Relaxed point defects in AgAu6Sc7O14 (P-1)

Each is one defect in a periodic cell, named by the atoms that it adds and removes. Nearby atoms may have rearranged, and its site needn't be the most stable one. Unless it was free, the lattice is the bulk crystal's, which may come from another functional.

O in place of one Sc atom (Ag4Au24O57Sc27, charge -3), loosely relaxed in r2SCAN:
112
Lattice="7.9336 -6.6947 -6.1119 1.2198 -1.4081 12.2224 -7.9339 -8.103 6.1114" pbc="T T T"
O 5.522 -8.833 -4.064
Sc 6.104 -7.047 -3.039
O 4.265 -7.398 -2.099
O 3.665 -4.266 -2.035
Au 2.426 -12.698 0.024
Au 4.887 -10.542 0.017
Au 1.877 -9.523 -0.011
Ag 4.275 -7.411 0.005
Au 1.276 -6.339 0
Au 3.677 -4.262 -0.005
Au 0.572 -3.194 -0.002
Ag -0.006 -0.014 0.011
O -0.965 -8.415 1.918
O -0.588 -11.666 2.006
O 1.895 -9.538 2.023
O 7.3 -8.476 2.047
O 1.278 -6.314 2.031
O -1.847 -5.292 2.026
O 3.684 -4.25 2.035
O 0.011 -14.809 2.124
O 2.452 -12.717 2.064
O 4.9 -10.569 2.066
O 4.292 -7.41 2.112
O 0.604 -3.162 2.05
Sc -2.451 -11.889 3.048
Sc -0.066 -9.832 3.023
Sc 2.428 -7.765 3.041
Sc -0.636 -6.761 3.035
Sc 1.837 -4.581 3.045
Sc 0.59 -13.038 3.082
Sc 3.041 -10.938 3.051
Sc 5.488 -8.805 3.084
Sc -3.635 -5.754 3.126
Sc 4.882 -5.662 3.07
Sc -1.227 -3.575 3.08
Sc 1.204 -1.403 3.096
O 0.642 -8.117 4.018
O -1.232 -13.407 4.078
O 1.25 -11.281 4.055
O -1.666 -10.379 4.113
O 3.655 -9.181 4.079
O 6.118 -7.049 4.087
O 3.048 -5.987 4.08
O 0.068 -4.902 4.06
O -3.059 -3.848 4.089
O 2.473 -2.822 4.055
O -0.623 -1.798 4.091
O -5.293 -9.342 4.249
O -2.197 -6.679 4.252
Au 1.813 -14.436 6.135
Au -1.246 -13.419 6.11
Au 4.283 -12.309 6.134
Au 1.241 -11.268 6.091
Au -1.76 -10.265 6.092
Au 3.639 -9.171 6.113
Ag 0.605 -8.118 6.108
Au 6.135 -7.079 6.122
Au 3.017 -6.022 6.119
Au 0.041 -4.924 6.106
Au 2.475 -2.815 6.09
Au -0.635 -1.785 6.126
Au -5.051 -9.204 6.194
Au -2.352 -6.922 6.198
O 1.232 -11.269 8.137
O -1.81 -10.238 8.125
O 3.644 -9.17 8.146
O 6.136 -7.077 8.149
O 2.456 -2.823 8.115
O 1.782 -14.427 8.157
O -1.234 -13.419 8.152
O 4.29 -12.282 8.166
O -4.907 -9.144 8.209
O 0.617 -8.119 8.208
O -2.449 -7.026 8.212
O 3.013 -6.036 8.153
O -0.004 -4.946 8.157
Sc 2.472 -12.703 9.105
Sc -0.602 -11.651 9.124
Sc -3.646 -10.556 9.119
Sc -1.227 -8.469 9.13
Sc 4.301 -7.401 9.128
Sc 0.033 -14.825 9.174
Sc 4.896 -10.573 9.176
Sc 1.828 -9.51 9.177
Sc -4.256 -7.418 9.229
Sc 1.224 -6.363 9.177
Sc -1.818 -5.28 9.199
Sc 3.71 -4.209 9.155
Sc 0.655 -3.163 9.169
O -2.426 -11.972 10.144
O -0.015 -9.904 10.142
O -3.037 -8.837 10.086
O 1.2 -1.413 10.126
O 0.615 -13.028 10.158
O 3.047 -10.925 10.174
O 2.472 -7.767 10.186
O -6.096 -7.748 10.217
O -0.626 -6.712 10.189
O -3.653 -5.631 10.206
O 1.774 -4.628 10.176
O -1.199 -3.519 10.195
Au 0.629 -13.072 12.197
Au -2.455 -12.12 12.179
Au 0.139 -9.892 12.168
Ag -2.611 -9.284 12.161
Au -0.64 -6.715 12.223
Au -1.187 -3.526 12.236
O -3.479 -8.321 13.892
O -2.535 -12.248 14.158
O -2.746 -9.156 14.904
Sc -4.785 -9.208 15.333
O -4.32 -7.355 16.326

O in place of one Sc atom (Ag4Au24O57Sc27, charge -5), loosely relaxed in r2SCAN:
112
Lattice="7.9336 -6.6947 -6.1119 1.2198 -1.4081 12.2224 -7.9339 -8.103 6.1114" pbc="T T T"
O 5.537 -8.827 -4.123
Sc 6.076 -6.991 -3.077
O 4.255 -7.446 -2.198
O 3.523 -4.669 -1.994
Au 1.904 -9.492 -0.063
Ag 4.24 -7.362 -0.079
Au 1.242 -6.348 -0.055
Au 2.421 -12.649 -0.017
Au 4.903 -10.534 -0.039
Au 7.295 -8.451 -0.042
Au 3.613 -4.433 0.025
Au 0.586 -3.162 -0.001
O -1.012 -8.376 1.903
O 2.455 -12.689 2.024
O -0.594 -11.628 2.002
O 4.942 -10.56 2.004
O 1.97 -9.503 1.965
O 7.309 -8.451 1.983
O 1.26 -6.291 1.993
O -1.825 -5.267 2.015
O 0.598 -3.141 2.039
O 0.005 -14.76 2.098
O 4.307 -7.37 2.058
O 3.676 -4.182 2.065
Sc 0.029 -9.813 2.872
Sc 3.09 -10.927 3.004
Sc 5.507 -8.776 3.007
Sc 2.449 -7.72 2.995
Sc -0.648 -6.767 3.042
Sc 1.82 -4.56 3.007
Sc 1.196 -1.359 3.031
Sc 0.555 -12.977 3.061
Sc -3.656 -5.754 3.074
Sc 4.861 -5.618 3.052
Sc -1.234 -3.544 3.059
Sc -2.54 -11.69 3.414
O 1.371 -11.286 4.022
O 3.689 -9.154 4.013
O 0.691 -8.077 3.964
O 6.1 -7.024 4.033
O 3.034 -5.959 4.044
O 0.037 -4.906 4.043
O -3.062 -3.831 4.038
O -0.621 -1.765 4.044
O -1.241 -13.381 4.087
O 2.416 -2.802 4.067
O -1.193 -10.361 4.242
O -2.321 -6.807 4.154
O -5.549 -8.933 4.294
O -3.666 -10.579 4.615
Au 3.641 -9.186 6.037
Au 1.822 -14.394 6.077
Au -1.26 -13.384 6.106
Au 1.284 -11.267 6.065
Ag 0.607 -8.106 6.066
Au -2.387 -6.975 6.125
Au 6.154 -7.046 6.072
Au 3.001 -5.993 6.086
Au 0.032 -4.919 6.089
Au 2.459 -2.814 6.108
Au -1.574 -10.19 6.177
Au -5.138 -9.014 6.222
O 1.764 -14.344 8.099
O -1.271 -13.349 8.138
O 4.267 -12.332 8.122
O 1.2 -11.264 8.125
O 3.598 -9.249 8.057
O 6.171 -7.069 8.082
O 2.981 -6.018 8.099
O 0.027 -4.922 8.136
O 2.461 -2.821 8.123
O -1.875 -10.2 8.189
O -4.865 -9.154 8.225
O 0.604 -8.084 8.184
O -2.434 -7.019 8.156
Sc 4.299 -7.41 8.89
Sc -0.013 -14.777 9.115
Sc 2.449 -12.657 9.134
Sc -0.631 -11.609 9.135
Sc 4.899 -10.573 9.094
Sc 1.806 -9.49 9.139
Sc -1.216 -8.434 9.127
Sc -1.778 -5.261 9.144
Sc -3.663 -10.54 9.24
Sc -4.259 -7.388 9.164
Sc 1.284 -6.334 9.17
Sc 0.704 -3.136 9.16
Sc 3.909 -4.084 9.544
O 3.055 -10.899 10.131
O -0.028 -9.869 10.127
O -3.033 -8.773 10.139
O 2.452 -7.797 10.124
O -1.2 -3.496 10.142
O 1.081 -1.341 10.069
O 0.586 -13.004 10.15
O -2.435 -11.966 10.199
O -6.09 -7.719 10.166
O -0.615 -6.675 10.169
O -3.612 -5.62 10.153
O 1.816 -4.589 10.196
Ag 1.191 -16.134 12.186
Au 0.594 -13.036 12.201
Au 0.043 -9.837 12.154
Ag -3.003 -8.802 12.217
Au -0.616 -6.679 12.208
Au -3.64 -5.64 12.2
Au -1.176 -3.505 12.18
Au -2.488 -12.09 12.262
O -2.552 -12.262 14.234
O -3.177 -8.631 14.23
Sc -4.876 -9.119 15.138
O -4.325 -7.32 16.289

O in place of one Sc atom (Ag4Au24O57Sc27, charge -4, atomic moments summing to 0.9 μB), relaxed in r2SCAN:
112
Lattice="7.9336 -6.6947 -6.1119 1.2198 -1.4081 12.2224 -7.9339 -8.103 6.1114" pbc="T T T"
O 5.532 -8.818 -4.122
Sc 6.081 -7 -3.082
O 4.248 -7.427 -2.202
O 3.526 -4.636 -2.048
Au 1.892 -9.498 -0.056
Ag 4.249 -7.392 -0.08
Au 1.265 -6.346 -0.056
Au 2.411 -12.647 -0.018
Au 4.896 -10.534 -0.034
Au 7.296 -8.449 -0.036
Au 3.586 -4.44 -0.032
Au 0.583 -3.145 0
O -1.007 -8.358 1.895
O 2.445 -12.677 2.026
O -0.63 -11.634 2.022
O 4.927 -10.557 2.01
O 1.949 -9.5 1.971
O 7.314 -8.445 1.99
O 1.272 -6.28 1.985
O -1.822 -5.258 2.011
O 3.678 -4.201 2.022
O 0.607 -3.133 2.038
O 0.006 -14.765 2.096
O 4.306 -7.356 2.052
Sc -0.004 -9.8 2.881
Sc 3.07 -10.919 3.016
Sc 5.501 -8.775 3.002
Sc 2.444 -7.718 2.996
Sc -0.649 -6.753 3.038
Sc 1.824 -4.555 3.019
Sc 1.198 -1.359 3.049
Sc 0.565 -12.983 3.054
Sc -3.651 -5.749 3.07
Sc 4.871 -5.62 3.069
Sc -1.231 -3.541 3.053
Sc -2.515 -11.768 3.36
O 1.319 -11.264 4.022
O 3.683 -9.144 4.012
O 0.68 -8.073 3.964
O 6.104 -7.031 4.046
O 0.041 -4.898 4.042
O -3.055 -3.827 4.043
O -0.626 -1.76 4.049
O -1.236 -13.386 4.097
O 3.039 -5.954 4.051
O 2.439 -2.799 4.06
O -1.344 -10.307 4.193
O -5.375 -8.978 4.233
O -2.32 -6.806 4.152
O -3.717 -10.767 4.841
Au 3.635 -9.187 6.034
Au 1.821 -14.4 6.084
Au -1.249 -13.389 6.12
Au 1.264 -11.265 6.069
Ag 0.616 -8.089 6.067
Au -2.388 -6.968 6.125
Au 6.154 -7.035 6.085
Au 3.01 -5.977 6.095
Au 0.028 -4.92 6.087
Au 2.475 -2.83 6.104
Au -1.566 -10.152 6.163
Au -5.113 -8.979 6.196
O 1.769 -14.362 8.107
O 4.268 -12.327 8.126
O 1.196 -11.27 8.13
O 3.595 -9.255 8.055
O 6.176 -7.031 8.101
O 2.998 -5.982 8.115
O 0.019 -4.93 8.134
O 2.479 -2.855 8.125
O -1.257 -13.358 8.153
O -1.845 -10.206 8.177
O -4.884 -9.138 8.205
O 0.617 -8.082 8.185
O -2.435 -7.011 8.157
Sc 4.288 -7.434 8.86
Sc 0.006 -14.789 9.146
Sc 2.455 -12.669 9.133
Sc 4.899 -10.581 9.107
Sc 1.804 -9.499 9.149
Sc -1.215 -8.431 9.12
Sc 0.688 -3.14 9.135
Sc -0.625 -11.617 9.161
Sc -3.658 -10.536 9.192
Sc -4.262 -7.383 9.162
Sc 1.272 -6.338 9.167
Sc -1.791 -5.258 9.153
Sc 3.844 -4.128 9.483
O 3.055 -10.905 10.136
O -0.028 -9.864 10.13
O -3.035 -8.782 10.114
O 2.469 -7.79 10.123
O -1.2 -3.489 10.141
O 1.137 -1.37 10.067
O 0.596 -13.013 10.167
O -2.449 -11.953 10.214
O -6.091 -7.713 10.172
O -0.613 -6.673 10.168
O -3.628 -5.614 10.158
O 1.811 -4.582 10.194
Ag 1.205 -16.149 12.186
Au 0.58 -13.043 12.217
Au 0.05 -9.823 12.151
Ag -3.009 -8.798 12.193
Au -0.614 -6.675 12.205
Au -3.646 -5.64 12.205
Au -1.18 -3.503 12.179
Au -2.481 -12.052 12.291
O -3.175 -8.61 14.204
O -2.533 -12.213 14.292
Sc -4.847 -9.139 15.129
O -4.318 -7.339 16.286

O in place of one Au atom (Ag4Au23O57Sc28, charge -1), loosely relaxed in r2SCAN:
112
Lattice="7.9336 -6.6947 -6.1119 1.2198 -1.4081 12.2224 -7.9339 -8.103 6.1114" pbc="T T T"
O 5.573 -8.811 -4.13
Sc 6.125 -7.029 -3.07
O 4.305 -7.409 -2.156
O 3.673 -4.238 -2.048
Au 2.42 -12.689 0.047
Au 4.876 -10.541 -0.03
Ag 4.337 -7.367 -0.042
Au 1.259 -6.325 0.024
Au 3.67 -4.25 -0.002
Au 0.617 -3.156 -0.001
O 4.877 -10.574 2.015
O -1.251 -8.455 2.049
O 7.308 -8.48 2.003
O 1.232 -6.323 2.043
O -1.836 -5.289 2.043
O 3.665 -4.245 2.042
O 0.632 -3.171 2.045
O 0.03 -14.781 2.108
O 2.422 -12.698 2.074
O -0.595 -11.651 2.06
O 1.841 -9.532 2.092
O 4.272 -7.398 2.071
Sc -2.43 -11.957 3.047
Sc 3.013 -10.888 3.015
Sc 0.061 -9.845 3.009
Sc 5.472 -8.801 3.027
Sc 2.425 -7.812 3.006
Sc -0.593 -6.714 3.05
Sc 0.614 -13.04 3.116
Sc -3.059 -8.79 3.092
Sc 4.868 -5.669 3.075
Sc -3.668 -5.633 3.079
Sc 1.85 -4.589 3.07
Sc -1.199 -3.541 3.056
Sc 1.219 -1.395 3.058
O 0.593 -8.085 4.029
O -3.027 -3.838 4.038
O -1.245 -13.379 4.084
O 1.214 -11.28 4.126
O -1.821 -10.213 4.062
O -4.906 -9.171 4.083
O 3.688 -9.173 4.077
O 6.122 -7.068 4.051
O -2.416 -7.031 4.085
O 3.038 -5.997 4.082
O 0.009 -4.936 4.068
O 2.453 -2.813 4.066
O -0.614 -1.774 4.057
Au -1.251 -13.389 6.119
Au -1.811 -10.222 6.095
Au -4.911 -9.16 6.117
Au 3.644 -9.149 6.112
Ag 0.655 -8.148 6.145
Au 6.12 -7.052 6.09
Au -2.425 -7.027 6.114
Au 3.036 -5.995 6.119
Au 0.012 -4.96 6.111
Au 2.471 -2.811 6.104
Au -0.627 -1.773 6.086
Au 1.872 -14.412 6.158
Au 1.235 -11.264 6.182
O -1.244 -13.384 8.15
O -1.82 -10.252 8.128
O 3.615 -9.146 8.144
O -2.45 -7.016 8.144
O 6.126 -7.022 8.128
O 2.472 -2.824 8.14
O 1.868 -14.361 8.196
O 4.259 -12.366 8.163
O 1.25 -11.261 8.243
O -4.901 -9.153 8.151
O 3.046 -5.992 8.161
O 0.011 -4.968 8.151
O 0.654 -8.154 8.267
Sc 4.954 -10.54 8.99
Sc 0.012 -14.816 9.107
Sc -1.225 -8.458 9.116
Sc 4.294 -7.422 9.137
Sc 0.623 -3.169 9.132
Sc -0.616 -11.642 9.198
Sc -3.653 -10.557 9.152
Sc -4.262 -7.397 9.193
Sc 1.219 -6.383 9.178
Sc -1.842 -5.274 9.169
Sc 3.661 -4.238 9.183
Sc 2.435 -12.622 9.374
Sc 1.822 -9.553 9.391
O -3.058 -8.811 10.108
O -1.208 -3.514 10.143
O 1.212 -1.422 10.094
O 0.505 -13.13 10.206
O -2.465 -11.978 10.185
O 3.381 -10.836 10.234
O -0.154 -9.848 10.216
O -6.08 -7.761 10.227
O 2.491 -7.732 10.225
O -0.634 -6.687 10.181
O -3.658 -5.63 10.187
O 1.823 -4.575 10.178
O 2.097 -11.113 10.861
Ag 1.231 -16.188 12.211
Au 0.542 -13.116 12.249
Au -2.457 -11.964 12.23
Au -0.13 -9.845 12.247
Ag -3.056 -8.797 12.226
Au -0.628 -6.699 12.222
Au -3.664 -5.661 12.233
Au -1.169 -3.512 12.172
O -2.448 -11.963 14.277
O -3.046 -8.796 14.345
Sc -4.885 -9.137 15.272
O -4.27 -7.394 16.353

O in place of one Au atom (Ag4Au23O57Sc28, charge -3), loosely relaxed in r2SCAN:
112
Lattice="7.9336 -6.6947 -6.1119 1.2198 -1.4081 12.2224 -7.9339 -8.103 6.1114" pbc="T T T"
O 5.558 -8.815 -4.065
Sc 6.104 -7.063 -3.156
Sc 3.719 -9.204 -2.297
O 4.375 -7.184 -2.154
O 3.659 -4.227 -2.059
O 3.761 -9.148 -0.429
Au 1.266 -6.36 -0.001
Au 3.667 -4.224 -0.013
Au 0.627 -3.161 -0.014
Au 1.57 -9.59 0.084
Ag 4.398 -7.065 0.058
O 2.461 -12.697 2.039
O -0.61 -11.672 2.042
O -1.249 -8.459 2.04
O 7.3 -8.488 2.003
O 1.254 -6.363 2.042
O -1.77 -5.381 1.996
O 3.684 -4.253 2.036
O 0.653 -3.175 2.024
O 0.061 -14.794 2.078
O 1.864 -9.536 2.112
O 4.893 -10.604 2.169
O 4.27 -7.396 2.199
Sc 0.028 -9.871 2.972
Sc 5.461 -8.866 3.023
Sc -3.636 -5.612 3.047
Sc 1.834 -4.589 3.022
Sc -1.266 -3.562 3.021
Sc 0.627 -13.052 3.06
Sc -2.422 -11.985 3.101
Sc 3.114 -10.937 3.056
Sc -3.054 -8.796 3.066
Sc 2.459 -7.777 3.11
Sc -0.586 -6.725 3.083
Sc 4.885 -5.683 3.092
Sc 1.2 -1.416 3.07
O 0.602 -8.134 4.023
O -2.886 -4.062 4.007
O -1.194 -13.383 4.069
O 1.217 -11.287 4.055
O -1.804 -10.215 4.061
O -4.893 -9.194 4.077
O -2.41 -7.079 4.088
O 6.156 -7.071 4.057
O 3.028 -5.963 4.096
O 0.045 -4.957 4.061
O 2.46 -2.83 4.055
O -0.613 -1.783 4.052
O 3.65 -9.184 4.151
Au -1.21 -13.389 6.107
Au 1.186 -11.28 6.083
Au -1.81 -10.218 6.096
Au -4.902 -9.174 6.109
Ag 0.593 -8.117 6.118
Au -2.416 -7.044 6.113
Au 6.165 -7.013 6.074
Au -5.497 -5.996 6.112
Au 3.024 -5.984 6.122
Au 0.004 -4.961 6.101
Au 2.472 -2.825 6.093
Au -0.642 -1.794 6.08
Au 3.652 -9.205 6.196
O 1.844 -14.474 8.126
O 1.168 -11.287 8.114
O -1.818 -10.245 8.131
O -4.896 -9.179 8.142
O -2.426 -7.037 8.143
O 6.149 -6.961 8.089
O 0.008 -4.964 8.143
O 2.475 -2.837 8.129
O -1.236 -13.404 8.151
O 4.257 -12.361 8.209
O 3.644 -9.21 8.226
O 0.608 -8.101 8.215
O 3.027 -5.983 8.151
Sc 0.011 -14.836 9.128
Sc 2.451 -12.68 9.106
Sc -3.653 -10.574 9.136
Sc 4.31 -7.452 9.069
Sc 0.617 -3.173 9.119
Sc -0.608 -11.654 9.182
Sc 1.839 -9.534 9.15
Sc -1.215 -8.463 9.161
Sc -4.249 -7.417 9.152
Sc 1.219 -6.374 9.203
Sc -1.851 -5.252 9.16
Sc 3.67 -4.25 9.156
O 0.589 -13.085 10.144
O -3.053 -8.831 10.102
O 1.223 -1.435 10.091
O -2.449 -11.971 10.187
O 2.8 -11 10.217
O -0.045 -9.89 10.169
O -6.064 -7.767 10.18
O 2.478 -7.756 10.182
O -0.622 -6.701 10.179
O -3.657 -5.707 10.232
O 1.833 -4.573 10.167
O -1.156 -3.52 10.2
Au 0.624 -13.067 12.201
Au -2.437 -11.966 12.231
Au -0.027 -9.894 12.214
Ag -2.999 -8.835 12.215
Au -6.071 -7.777 12.21
Au -0.599 -6.75 12.203
Au -1.173 -3.516 12.246
Au -3.653 -5.669 12.287
O -2.428 -11.985 14.274
O -3.046 -8.846 14.32
Sc -4.862 -9.16 15.281
O -4.292 -7.405 16.302
Ag -6.694 -9.499 18.309

O in place of one Au atom (Ag4Au23O57Sc28, charge -2, atomic moments summing to 0.9 μB), relaxed in r2SCAN:
112
Lattice="7.9336 -6.6947 -6.1119 1.2198 -1.4081 12.2224 -7.9339 -8.103 6.1114" pbc="T T T"
O 5.502 -8.822 -4.032
Sc 6.121 -7.057 -3.156
Sc 3.678 -9.174 -2.493
O 4.395 -7.206 -2.138
O 3.665 -4.236 -2.054
O 3.502 -8.939 -0.501
Au 1.59 -9.694 0.017
Ag 4.513 -7.071 0.035
Au 1.256 -6.346 -0.014
Au 3.671 -4.231 -0.009
Au 0.622 -3.167 -0.003
O 2.47 -12.702 2.035
O -0.601 -11.648 2.039
O -1.229 -8.475 2.038
O 7.298 -8.495 2.014
O 1.248 -6.354 2.025
O -1.797 -5.351 2.028
O 3.683 -4.258 2.037
O 0.628 -3.178 2.036
O 0.063 -14.796 2.071
O 1.842 -9.563 2.056
O 4.895 -10.594 2.165
O 4.293 -7.406 2.165
Sc 0.636 -13.054 3.049
Sc 3.117 -10.939 3.049
Sc 0.028 -9.871 3.047
Sc 2.462 -7.78 3.049
Sc 1.829 -4.589 3.028
Sc -2.419 -11.981 3.096
Sc 5.466 -8.87 3.053
Sc -3.054 -8.792 3.059
Sc -0.585 -6.719 3.064
Sc 4.883 -5.686 3.093
Sc -3.642 -5.601 3.099
Sc -1.28 -3.551 3.072
Sc 1.209 -1.421 3.065
O 0.623 -8.124 4.011
O -1.184 -13.374 4.067
O 1.23 -11.291 4.059
O -1.812 -10.213 4.074
O -4.886 -9.197 4.075
O 3.628 -9.174 4.143
O -2.4 -7.075 4.091
O 6.154 -7.067 4.065
O 3.026 -5.985 4.082
O 0.035 -4.959 4.068
O -2.947 -3.992 4.053
O 2.461 -2.834 4.056
O -0.605 -1.77 4.063
Au -1.183 -13.368 6.109
Au 1.193 -11.281 6.085
Au -1.808 -10.219 6.111
Au -4.894 -9.18 6.108
Ag 0.616 -8.101 6.112
Au -2.401 -7.055 6.118
Au 6.169 -7.015 6.082
Au -5.499 -6.02 6.109
Au 3.029 -6.002 6.114
Au 0.007 -4.967 6.109
Au 2.471 -2.836 6.094
Au -0.629 -1.791 6.092
Au 3.659 -9.217 6.196
O 1.84 -14.491 8.116
O 1.164 -11.288 8.114
O -1.808 -10.247 8.146
O -4.888 -9.184 8.141
O -2.417 -7.04 8.148
O 6.151 -6.97 8.098
O 3.038 -5.998 8.148
O 2.476 -2.846 8.131
O -1.228 -13.4 8.154
O 4.277 -12.323 8.22
O 3.684 -9.246 8.243
O 0.613 -8.108 8.215
O 0.012 -4.967 8.151
Sc 0.008 -14.844 9.129
Sc 2.443 -12.702 9.062
Sc -3.649 -10.576 9.141
Sc 1.83 -9.533 9.141
Sc 4.315 -7.444 9.089
Sc 0.621 -3.18 9.13
Sc -0.608 -11.657 9.198
Sc -1.213 -8.461 9.17
Sc -4.242 -7.422 9.152
Sc 1.22 -6.374 9.207
Sc -1.847 -5.253 9.165
Sc 3.672 -4.255 9.155
O -3.048 -8.834 10.113
O 1.224 -1.436 10.094
O 0.601 -13.089 10.154
O -2.449 -11.98 10.192
O 2.804 -11.037 10.19
O -0.026 -9.888 10.185
O -6.063 -7.765 10.172
O 2.481 -7.767 10.173
O -0.618 -6.703 10.196
O -3.657 -5.703 10.231
O 1.841 -4.58 10.175
O -1.153 -3.526 10.219
Au 0.617 -13.061 12.209
Au -2.441 -11.971 12.233
Au -0.024 -9.884 12.223
Ag -3.031 -8.81 12.224
Au -6.07 -7.784 12.2
Au -0.612 -6.737 12.226
Au -3.65 -5.653 12.289
Au -1.187 -3.524 12.269
O -2.424 -11.983 14.275
O -3.039 -8.825 14.329
Sc -4.86 -9.171 15.282
O -4.307 -7.407 16.298
Ag -6.686 -9.53 18.306

Ag in place of one O atom (Ag5Au24O55Sc28, charge +1), loosely relaxed in r2SCAN:
112
Lattice="7.9336 -6.6947 -6.1119 1.2198 -1.4081 12.2224 -7.9339 -8.103 6.1114" pbc="T T T"
O 5.516 -8.806 -4.075
Sc 6.098 -7.05 -3.041
O 4.276 -7.406 -2.1
O 3.693 -4.219 -2.065
Ag 0.221 -0.793 -0.069
Au 4.864 -10.555 0.015
Au 1.851 -9.493 -0.009
Au 7.293 -8.454 0.009
Ag 4.277 -7.432 0.004
Au 1.258 -6.358 0.022
Au 3.691 -4.252 -0.013
Au 0.642 -3.429 0.021
Au 2.403 -12.71 0.058
Ag -0.39 -13.181 0.718
O 1.88 -9.483 2.027
O 7.284 -8.447 2.039
O -1.278 -8.292 2.02
O 3.66 -4.253 2.028
O 2.397 -12.739 2.107
O 4.872 -10.574 2.057
O 4.271 -7.401 2.108
O 1.24 -6.315 2.057
O -1.861 -5.253 2.064
O 0.615 -3.225 2.062
O 0.06 -14.829 2.162
Sc -2.526 -11.954 2.953
Sc 3.04 -10.933 3.021
Sc 0.016 -9.733 2.987
Sc -3.083 -8.767 3.045
Sc 4.891 -5.649 3.045
Sc 5.474 -8.793 3.072
Sc 2.463 -7.734 3.075
Sc -0.612 -6.639 3.081
Sc -3.701 -5.633 3.087
Sc 1.856 -4.588 3.101
Sc -1.24 -3.521 3.095
Sc 1.237 -1.467 3.068
Sc 0.721 -13.16 3.367
O -1.787 -10.248 3.935
O -1.251 -13.292 3.997
O 1.132 -11.231 3.997
O 0.595 -8.083 3.994
O -4.884 -9.178 4.089
O 3.635 -9.197 4.082
O -2.442 -7.032 4.09
O 6.106 -7.04 4.083
O 3.06 -5.983 4.103
O 0.004 -4.905 4.101
O -3.074 -3.85 4.085
O 2.486 -2.83 4.078
O -0.617 -1.769 4.085
Au -1.791 -10.232 6.009
Au -1.251 -13.358 6.063
Au 4.255 -12.343 6.122
Au 1.186 -11.229 6.068
Au -4.842 -9.182 6.113
Au 3.628 -9.177 6.112
Ag 0.609 -8.095 6.099
Au 6.056 -7.064 6.102
Au -2.426 -7.028 6.115
Au 3.036 -6.001 6.14
Au -0.006 -4.94 6.14
Au 2.475 -2.831 6.12
O -1.248 -13.407 8.107
O 1.232 -11.239 8.117
O -1.814 -10.229 8.063
O -4.894 -9.184 8.137
O 3.635 -9.152 8.146
O 6.069 -7.059 8.137
O -2.422 -7.008 8.145
O 1.856 -14.438 8.183
O 4.254 -12.339 8.163
O 0.622 -8.091 8.198
O 3.036 -5.999 8.178
O -0.019 -4.946 8.176
O 2.445 -2.828 8.162
Sc -0.588 -11.662 9.139
Sc -3.625 -10.574 9.124
Sc 4.868 -10.561 9.139
Sc -1.215 -8.47 9.109
Sc -4.217 -7.434 9.13
Sc 0.59 -3.137 9.123
Sc 0.015 -14.766 9.21
Sc 2.392 -12.671 9.225
Sc 1.808 -9.498 9.163
Sc 4.263 -7.425 9.186
Sc 1.199 -6.359 9.18
Sc -1.839 -5.273 9.221
Sc 3.618 -4.23 9.189
O 0.584 -13.009 10.119
O -3.029 -8.83 10.093
O 1.196 -1.414 10.135
O -2.433 -11.969 10.157
O 3.048 -10.896 10.182
O -0.031 -9.855 10.169
O 2.449 -7.754 10.207
O -0.642 -6.702 10.202
O -3.69 -5.65 10.187
O 1.806 -4.602 10.205
O -1.219 -3.508 10.194
O -5.995 -7.857 10.256
Au -2.5 -11.952 12.197
Au -0.078 -9.614 12.194
Ag -3.083 -8.798 12.215
Au -0.667 -6.677 12.242
Au -1.212 -3.521 12.228
Au -6.043 -7.792 12.282
Au 0.367 -12.165 12.764
O -2.532 -11.941 14.248
O -3.077 -8.786 14.337
Sc -4.901 -9.15 15.319
O -4.303 -7.381 16.358
